Relaxed structures: Fm-3m Co(100) on Pnma Ni2Si(001)

6 cells of Co(100) on 2 of Ni2Si(001), with [011] along [100]; the film is strained by −0.4% and −0.8% in the plane and +0.7% along its normal. The learned potential PET-MAD placed the film on the substrate, for up to three pairs of terminations. DFT then relaxed up to 6 Å on each side of the interface, with the rest of the substrate held and the rest of the film rigid, and the same atoms of each slab alone.

The interface (Co42Ni32Si16), relaxed in r2SCAN+rVV10:
90
Lattice="0 4.9128 0 -7.396 0 0 0 0 38.4" pbc="T T F"
Ni -4.622 0.114 6.676
Ni -0.924 0.114 6.676
Ni -4.623 2.608 7.134
Ni -0.925 2.608 7.134
Si -6.472 1.34 7.45
Si -2.774 1.34 7.45
Ni -6.471 4.005 7.994
Ni -2.774 4.005 7.994
Ni -4.623 0.775 8.928
Ni -0.925 0.775 8.928
Si -4.622 3.423 9.24
Si -0.923 3.423 9.24
Ni -6.471 2.183 9.892
Ni -2.773 2.183 9.892
Ni -6.473 4.636 10.48
Ni -2.775 4.636 10.48
Si -4.622 0.968 11.158
Si -0.924 0.968 11.158
Ni -4.623 3.257 11.521
Ni -0.925 3.257 11.521
Ni -6.471 1.616 12.351
Ni -2.773 1.616 12.351
Si -6.471 3.886 12.732
Si -2.773 3.886 12.732
Ni -4.622 0.21 13.378
Ni -0.924 0.21 13.378
Ni -4.622 2.667 13.986
Ni -0.924 2.667 13.986
Si -6.461 1.42 14.629
Si -2.784 1.42 14.629
Ni -6.434 4.07 15.006
Ni -2.811 4.069 15.006
Ni -0.924 0.838 15.83
Ni -4.622 0.849 15.876
Si -0.924 3.496 16.146
Si -4.622 3.482 16.346
Ni -6.469 2.245 16.845
Ni -2.775 2.246 16.845
Ni -6.394 4.701 17.469
Ni -2.85 4.701 17.469
Si -0.924 0.89 18.096
Si -4.622 1.133 18.182
Ni -0.924 3.183 18.349
Ni -4.622 3.338 18.832
Ni -6.57 1.601 19.314
Ni -2.674 1.601 19.314
Si -6.726 4.091 19.619
Si -2.518 4.092 19.619
Co -0.924 2.886 21.018
Co -0.924 0.485 21.067
Co -5.802 0.438 21.311
Co -3.441 0.438 21.311
Co -5.778 2.839 21.274
Co -3.465 2.839 21.274
Co -7.112 1.65 22.903
Co -2.131 1.65 22.903
Co -7.112 4.095 22.895
Co -2.131 4.095 22.895
Co -4.622 1.641 23.032
Co -4.622 4.093 23.017
Co -5.876 0.408 24.712
Co -3.367 0.408 24.712
Co -0.924 0.408 24.702
Co -5.877 2.869 24.713
Co -3.366 2.869 24.713
Co -0.924 2.873 24.703
Co -7.087 1.64 26.474
Co -4.622 1.64 26.474
Co -2.156 1.64 26.474
Co -7.087 4.097 26.474
Co -4.622 4.097 26.474
Co -2.156 4.097 26.474
Co -5.854 0.412 28.237
Co -3.389 0.412 28.237
Co -0.924 0.412 28.237
Co -5.854 2.869 28.237
Co -3.389 2.869 28.237
Co -0.924 2.869 28.237
Co -7.087 1.64 30
Co -4.622 1.64 30
Co -2.156 1.64 30
Co -7.087 4.097 30
Co -4.622 4.097 30
Co -2.156 4.097 30
Co -5.854 0.412 31.764
Co -3.389 0.412 31.764
Co -0.924 0.412 31.764
Co -5.854 2.869 31.764
Co -3.389 2.869 31.764
Co -0.924 2.869 31.764

The strained slab of Fm-3m Co(100) alone (Co42), relaxed in r2SCAN+rVV10:
42
Lattice="0 4.9128 0 -7.396 0 0 0 0 24" pbc="T T F"
Co -5.854 0.411 6.737
Co -3.389 0.411 6.737
Co -0.923 0.411 6.737
Co -5.854 2.868 6.737
Co -3.389 2.868 6.737
Co -0.923 2.868 6.737
Co -7.087 1.64 8.455
Co -4.622 1.64 8.455
Co -2.156 1.64 8.455
Co -7.087 4.096 8.455
Co -4.622 4.096 8.455
Co -2.156 4.096 8.455
Co -5.854 0.411 10.233
Co -3.389 0.411 10.233
Co -0.923 0.411 10.233
Co -5.854 2.868 10.233
Co -3.389 2.868 10.233
Co -0.923 2.868 10.233
Co -7.087 1.64 12
Co -4.622 1.64 12
Co -2.156 1.64 12
Co -7.087 4.096 12
Co -4.622 4.096 12
Co -2.156 4.096 12
Co -5.854 0.411 13.763
Co -3.389 0.411 13.763
Co -0.923 0.411 13.763
Co -5.854 2.868 13.763
Co -3.389 2.868 13.763
Co -0.923 2.868 13.763
Co -7.087 1.64 15.526
Co -4.622 1.64 15.526
Co -2.156 1.64 15.526
Co -7.087 4.096 15.526
Co -4.622 4.096 15.526
Co -2.156 4.096 15.526
Co -5.854 0.411 17.29
Co -3.389 0.411 17.29
Co -0.923 0.411 17.29
Co -5.854 2.868 17.29
Co -3.389 2.868 17.29
Co -0.923 2.868 17.29

The interface (Co42Ni32Si16), relaxed in r2SCAN+rVV10:
90
Lattice="0 4.9128 0 -7.396 0 0 0 0 38.4" pbc="T T F"
Ni -6.471 1.605 6.718
Ni -2.773 1.605 6.718
Si -6.471 3.96 6.927
Si -2.773 3.96 6.927
Ni -4.624 0.251 7.656
Ni -0.926 0.251 7.656
Ni -4.623 2.745 8.02
Ni -0.925 2.745 8.02
Si -6.47 1.534 8.886
Si -2.772 1.534 8.886
Ni -6.472 4.099 9.226
Ni -2.774 4.099 9.226
Ni -4.621 0.856 10.058
Ni -0.923 0.856 10.058
Si -4.621 3.449 10.389
Si -0.923 3.449 10.389
Ni -6.471 2.253 11.111
Ni -2.773 2.253 11.111
Ni -6.471 4.702 11.673
Ni -2.773 4.702 11.673
Si -4.622 1.026 12.32
Si -0.924 1.026 12.32
Ni -4.622 3.296 12.7
Ni -0.924 3.296 12.7
Ni -6.471 1.616 13.537
Ni -2.773 1.616 13.537
Si -6.471 3.886 13.917
Si -2.773 3.886 13.917
Ni -4.628 0.22 14.564
Ni -0.919 0.22 14.564
Ni -4.615 2.668 15.161
Ni -0.931 2.668 15.161
Si -6.471 1.375 15.823
Si -2.773 1.541 15.866
Ni -6.471 4.034 16.154
Ni -2.772 4.167 16.174
Ni -4.555 0.883 17.066
Ni -0.99 0.883 17.066
Si -4.538 3.435 17.357
Si -1.007 3.435 17.357
Ni -6.47 2.22 17.979
Ni -6.47 4.756 18.41
Ni -2.772 2.144 18.566
Ni -2.772 4.601 18.741
Si -4.741 0.943 19.392
Si -0.803 0.943 19.392
Ni -4.924 3.312 19.516
Ni -0.62 3.312 19.516
Co -6.47 2.087 21.022
Co -6.47 4.588 21.024
Co -3.937 4.583 21.221
Co -1.607 4.583 21.22
Co -3.931 2.122 21.256
Co -1.613 2.122 21.255
Co -5.264 3.348 22.838
Co -0.28 3.348 22.838
Co -5.252 0.888 22.88
Co -0.292 0.888 22.88
Co -2.772 0.888 22.992
Co -2.772 3.362 22.965
Co -6.47 2.124 24.657
Co -4.024 2.125 24.665
Co -1.52 2.125 24.665
Co -6.47 4.575 24.652
Co -4.026 4.576 24.666
Co -1.518 4.576 24.666
Co -5.237 0.894 26.428
Co -2.772 0.894 26.428
Co -0.307 0.894 26.428
Co -5.237 3.35 26.428
Co -2.772 3.35 26.428
Co -0.307 3.35 26.428
Co -6.47 2.122 28.191
Co -4.005 2.122 28.191
Co -1.54 2.122 28.191
Co -6.47 4.578 28.191
Co -4.005 4.578 28.191
Co -1.54 4.578 28.191
Co -5.237 0.894 29.954
Co -2.772 0.894 29.954
Co -0.307 0.894 29.954
Co -5.237 3.35 29.954
Co -2.772 3.35 29.954
Co -0.307 3.35 29.954
Co -6.47 2.122 31.718
Co -4.005 2.122 31.718
Co -1.54 2.122 31.718
Co -6.47 4.578 31.718
Co -4.005 4.578 31.718
Co -1.54 4.578 31.718

The interface (Co42Ni32Si16), relaxed in r2SCAN+rVV10:
90
Lattice="0 4.9128 0 -7.396 0 0 0 0 38.4" pbc="T T F"
Ni -6.473 4.707 6.576
Ni -2.775 4.707 6.576
Si -4.623 0.964 7.06
Si -0.926 0.964 7.06
Ni -4.625 3.278 7.439
Ni -0.927 3.278 7.439
Ni -6.473 1.688 8.233
Ni -2.775 1.688 8.233
Si -6.472 3.917 8.659
Si -2.774 3.917 8.659
Ni -4.625 0.258 9.348
Ni -0.927 0.258 9.348
Ni -4.624 2.707 9.9
Ni -0.926 2.707 9.9
Si -6.472 1.476 10.538
Si -2.774 1.476 10.538
Ni -6.473 4.104 10.932
Ni -2.775 4.104 10.932
Ni -4.622 0.84 11.765
Ni -0.924 0.84 11.765
Si -4.622 3.483 12.145
Si -0.924 3.483 12.145
Ni -6.471 2.246 12.792
Ni -2.773 2.246 12.792
Ni -6.471 4.702 13.399
Ni -2.773 4.702 13.399
Si -4.622 1.026 14.046
Si -0.924 1.026 14.046
Ni -4.623 3.307 14.426
Ni -0.925 3.319 14.43
Ni -6.478 1.655 15.243
Ni -2.768 1.655 15.242
Si -6.472 3.911 15.668
Si -2.773 3.911 15.668
Ni -4.623 0.254 16.243
Ni -0.925 0.276 16.307
Ni -4.623 2.744 16.92
Ni -0.925 2.739 16.904
Si -6.52 1.446 17.488
Si -2.727 1.445 17.488
Ni -6.543 4.154 17.953
Ni -2.705 4.155 17.953
Ni -4.625 0.882 18.624
Ni -0.926 0.89 18.903
Si -4.625 3.709 19.129
Si -0.927 3.419 19.301
Ni -6.292 2.267 19.582
Ni -2.958 2.268 19.58
Co -4.631 0.845 21.145
Co -7.125 0.904 21.289
Co -2.136 0.904 21.29
Co -4.63 3.294 21.314
Co -7.107 3.476 21.387
Co -2.153 3.476 21.387
Co -5.869 2.135 23.006
Co -3.393 2.135 23.006
Co -0.933 2.186 23.026
Co -5.842 4.628 23.045
Co -3.42 4.629 23.045
Co -0.933 4.663 23.107
Co -7.088 0.963 24.807
Co -4.631 0.953 24.792
Co -2.175 0.963 24.807
Co -7.092 3.406 24.794
Co -4.631 3.4 24.784
Co -2.171 3.406 24.794
Co -5.864 2.182 26.561
Co -3.399 2.182 26.561
Co -0.933 2.182 26.561
Co -5.864 4.638 26.561
Co -3.399 4.638 26.561
Co -0.933 4.638 26.561
Co -7.097 0.953 28.324
Co -4.631 0.953 28.324
Co -2.166 0.953 28.324
Co -7.097 3.41 28.324
Co -4.631 3.41 28.324
Co -2.166 3.41 28.324
Co -5.864 2.182 30.087
Co -3.399 2.182 30.087
Co -0.933 2.182 30.087
Co -5.864 4.638 30.087
Co -3.399 4.638 30.087
Co -0.933 4.638 30.087
Co -7.097 0.953 31.85
Co -4.631 0.953 31.85
Co -2.166 0.953 31.85
Co -7.097 3.41 31.85
Co -4.631 3.41 31.85
Co -2.166 3.41 31.85
